Relaxed structures: P-62m TaN(10-11) on P-4m2 Ga2AsP(112) [zincblende (110)]

3 cells of TaN(10-11) on 2 of Ga2AsP(112), with [1-10-1] along [20-1]; the film is strained by +3.3% and +0.7% in the plane and −0.9% along its normal. The learned potential PET-MAD placed the film on the substrate, for up to three pairs of terminations. DFT then relaxed up to 6 Å on each side of the interface, with the rest of the substrate held and the rest of the film rigid, and the same atoms of each slab alone.

The interface (24 As, 48 Ga, 45 N, 24 P and 45 Ta atoms), relaxed in r2SCAN+rVV10:
186
Lattice="5.5327 7.8446 0 -5.5327 7.8446 0 0 0 48" pbc="T T F"
As -2.576 5.832 6.592
As 2.957 5.832 6.592
P -2.615 9.689 6.713
P 2.917 9.689 6.713
Ga 1.821 3.817 7.268
Ga -3.797 7.78 7.304
Ga 1.735 7.78 7.304
Ga 1.821 11.661 7.268
Ga -1.369 9.684 8.733
Ga 4.163 9.684 8.733
As -0.007 3.853 8.823
Ga -1.406 5.849 8.769
As -0.007 11.698 8.823
Ga -1.406 13.693 8.769
P -0.003 7.756 8.862
P -0.003 15.601 8.862
Ga 1.387 3.877 10.828
P -2.746 5.8 10.769
P 2.787 5.8 10.769
Ga -4.122 7.736 10.783
Ga 1.411 7.736 10.783
As -2.737 9.735 10.777
As 2.796 9.735 10.777
Ga 1.387 11.722 10.828
P 0 3.842 12.748
Ga -1.383 5.769 12.713
As 0 7.764 12.748
P 0 11.687 12.748
Ga -1.383 13.613 12.713
As 0 15.609 12.748
Ga -1.383 9.76 12.782
Ga 4.15 9.76 12.782
Ga 1.383 3.817 14.675
As -2.766 5.813 14.709
As 2.766 5.813 14.709
Ga -4.15 7.809 14.743
Ga 1.383 7.809 14.743
P -2.766 9.735 14.709
P 2.766 9.735 14.709
Ga 1.383 11.662 14.675
Ga -1.383 9.711 16.636
Ga 4.15 9.711 16.636
As 0 3.862 16.67
Ga -1.383 5.858 16.704
P 0 7.784 16.67
As 0 11.707 16.67
Ga -1.383 13.702 16.704
P 0 15.629 16.67
P -2.766 5.833 18.631
P 2.766 5.833 18.631
Ga -4.15 7.76 18.597
Ga 1.383 7.76 18.597
As -2.766 9.755 18.631
As 2.766 9.755 18.631
Ga 1.383 3.907 18.666
Ga 1.383 11.751 18.666
P 0 3.882 20.592
Ga -1.383 5.809 20.558
As 0 7.804 20.592
Ga -1.383 9.8 20.627
Ga 4.15 9.8 20.627
P 0 11.727 20.592
Ga -1.383 13.653 20.558
As 0 15.649 20.592
Ga 1.383 3.858 22.519
Ga 1.383 11.702 22.519
As -2.766 5.853 22.553
As 2.766 5.853 22.553
Ga -4.15 7.849 22.588
Ga 1.383 7.849 22.588
P -2.766 9.776 22.553
P 2.766 9.776 22.553
Ga -1.332 1.889 24.419
As -0.004 3.9 24.507
Ga -1.37 5.914 24.543
Ga 4.162 5.911 24.531
P -0.007 7.84 24.505
Ga -1.419 9.736 24.526
As -0.021 11.742 24.487
P -5.494 7.811 24.559
As 2.739 9.787 26.331
P 2.672 5.864 26.372
Ga 1.461 11.844 26.389
Ga 1.41 3.879 26.471
P -2.718 5.912 26.502
Ga 1.322 7.784 26.455
Ga -4.208 7.803 26.6
As -2.76 9.75 26.572
Ga -1.419 2.221 28.216
P 0.002 11.812 28.175
Ga 3.98 5.738 28.269
Ga -1.426 5.611 28.447
P 0.256 3.909 28.514
As 0.316 8.232 28.581
Ga -1.392 9.952 28.581
As -0.102 15.508 28.662
N 3.19 5.174 30.02
N 3.191 10.311 29.994
N -2.437 7.766 30.155
Ta -0.583 1.523 30.639
Ta -0.645 6.788 30.61
Ta -0.597 11.967 30.57
Ta 1.624 4.106 30.877
Ta -3.931 6.768 30.932
Ta 1.614 9.269 30.857
N 1.482 2.107 30.975
N 1.532 7.276 31.027
N 1.503 12.592 30.98
Ta -2.018 4.114 31.314
Ta -2.003 9.35 31.314
Ta 3.573 6.733 31.356
N 0.01 5.09 31.771
N 0.048 10.318 31.774
N 0.011 15.593 31.886
N -0.877 2.56 32.443
N -0.873 7.776 32.445
N -0.841 13.004 32.422
Ta 1.035 11.98 32.926
Ta 1.034 1.535 32.958
Ta 1.023 6.741 32.953
N -2.391 4.696 33.341
Ta -2.377 11.987 33.343
Ta -2.382 6.747 33.372
N 3.139 7.306 33.363
Ta 3.153 9.362 33.356
N -2.386 9.943 33.355
Ta -0.273 4.136 33.714
Ta -0.276 9.37 33.716
Ta -0.269 14.591 33.738
N 1.623 5.144 34.28
N -3.909 7.765 34.293
N 1.625 10.372 34.275
N 0.762 2.552 34.828
N 0.761 7.774 34.825
N 0.766 12.997 34.823
Ta -2.87 4.127 35.353
Ta 2.658 6.742 35.361
Ta -2.872 9.362 35.361
Ta -0.752 1.523 35.755
N -0.769 4.715 35.75
Ta -0.752 6.753 35.755
N 4.764 7.33 35.75
N -0.769 9.945 35.75
Ta -0.752 11.983 35.755
Ta 1.363 4.129 36.159
Ta -4.17 6.744 36.159
Ta 1.363 9.359 36.159
N 3.265 5.143 36.696
N -2.268 7.757 36.696
N 3.265 10.372 36.696
N -3.132 5.146 37.234
N 2.401 7.761 37.234
N -3.132 10.376 37.234
Ta -1.247 4.137 37.786
Ta 4.286 6.752 37.786
Ta -1.247 9.367 37.786
Ta 0.905 1.512 38.185
N 0.876 4.698 38.167
Ta 0.905 6.742 38.185
N -4.657 7.313 38.167
N 0.876 9.928 38.167
Ta 0.905 11.972 38.185
Ta -2.545 6.743 38.58
Ta 2.987 9.358 38.58
Ta -2.545 11.973 38.58
N -0.655 2.529 39.086
N -0.654 7.759 39.086
N -0.654 12.989 39.086
N -1.542 5.097 39.706
N 3.991 7.712 39.706
N -1.542 10.327 39.706
Ta 0.525 4.162 40.183
Ta 0.525 9.392 40.183
Ta 0.525 14.621 40.183
Ta 2.344 6.749 40.557
Ta -3.189 9.364 40.557
Ta 2.344 11.979 40.557
N 2.596 4.763 40.651
N -2.937 7.377 40.651
N 2.596 9.992 40.651
Ta -0.806 1.549 40.832
Ta -0.806 6.779 40.832
Ta -0.806 12.009 40.832
N 0.832 2.509 41.428
N 0.833 7.739 41.428
N 0.833 12.969 41.428

The strained slab of P-62m TaN(10-11) alone (45 N and 45 Ta atoms), relaxed in r2SCAN+rVV10:
90
Lattice="5.5327 7.8446 0 -5.5327 7.8446 0 0 0 25.6" pbc="T T F"
N 3.177 5.149 7.164
N -2.356 7.764 7.164
N 3.177 10.379 7.164
Ta -0.706 1.574 7.707
Ta -0.706 6.804 7.707
Ta -0.706 12.034 7.707
N 1.475 2.162 7.967
Ta 1.668 4.166 8.024
Ta -3.865 6.781 8.024
N 1.476 7.391 7.967
Ta 1.668 9.396 8.024
N 1.475 12.621 7.967
Ta -1.983 4.199 8.345
Ta 3.549 6.814 8.345
Ta -1.983 9.429 8.345
N 0.05 5.155 8.9
N 0.05 10.385 8.901
N 0.05 15.615 8.901
N -0.846 2.566 9.473
N -0.846 7.796 9.473
N -0.846 13.025 9.473
Ta 1.047 1.548 9.976
Ta 1.047 6.778 9.976
Ta 1.047 12.008 9.976
N -2.367 4.721 10.39
Ta -2.374 6.767 10.403
N 3.165 7.336 10.39
Ta 3.159 9.382 10.403
N -2.367 9.95 10.39
Ta -2.374 11.997 10.403
Ta -0.259 4.161 10.775
Ta -0.259 9.39 10.775
Ta -0.259 14.62 10.775
N 1.633 5.178 11.333
N -3.9 7.793 11.333
N 1.633 10.408 11.333
N 0.78 2.569 11.866
N 0.78 7.799 11.866
N 0.78 13.028 11.866
Ta -2.858 4.155 12.396
Ta 2.674 6.77 12.396
Ta -2.858 9.385 12.396
Ta -0.735 1.552 12.799
N -0.752 4.744 12.795
Ta -0.735 6.782 12.799
N 4.781 7.359 12.795
N -0.752 9.974 12.795
Ta -0.735 12.012 12.799
Ta 1.38 4.159 13.203
Ta -4.153 6.773 13.203
Ta 1.38 9.388 13.203
N 3.282 5.172 13.741
N -2.251 7.787 13.741
N 3.282 10.402 13.741
N -3.115 5.176 14.279
N 2.417 7.791 14.279
N -3.115 10.406 14.279
Ta -1.23 4.166 14.831
Ta 4.302 6.781 14.831
Ta -1.23 9.396 14.831
Ta 0.922 1.542 15.23
N 0.892 4.728 15.212
Ta 0.922 6.772 15.23
N -4.64 7.342 15.212
N 0.892 9.957 15.212
Ta 0.922 12.001 15.23
Ta -2.529 6.773 15.624
Ta 3.004 9.388 15.624
Ta -2.529 12.002 15.624
N -0.638 2.559 16.13
N -0.638 7.788 16.13
N -0.638 13.018 16.13
N -1.525 5.126 16.75
N 4.008 7.741 16.75
N -1.525 10.356 16.75
Ta 0.542 4.191 17.227
Ta 0.542 9.421 17.227
Ta 0.542 14.65 17.227
Ta 2.361 6.778 17.602
Ta -3.172 9.393 17.602
Ta 2.361 12.008 17.602
N 2.613 4.792 17.695
N -2.92 7.407 17.695
N 2.613 10.021 17.695
Ta -0.789 1.579 17.877
Ta -0.789 6.808 17.877
Ta -0.789 12.038 17.877
N 0.849 2.538 18.473
N 0.849 7.768 18.473
N 0.849 12.998 18.473
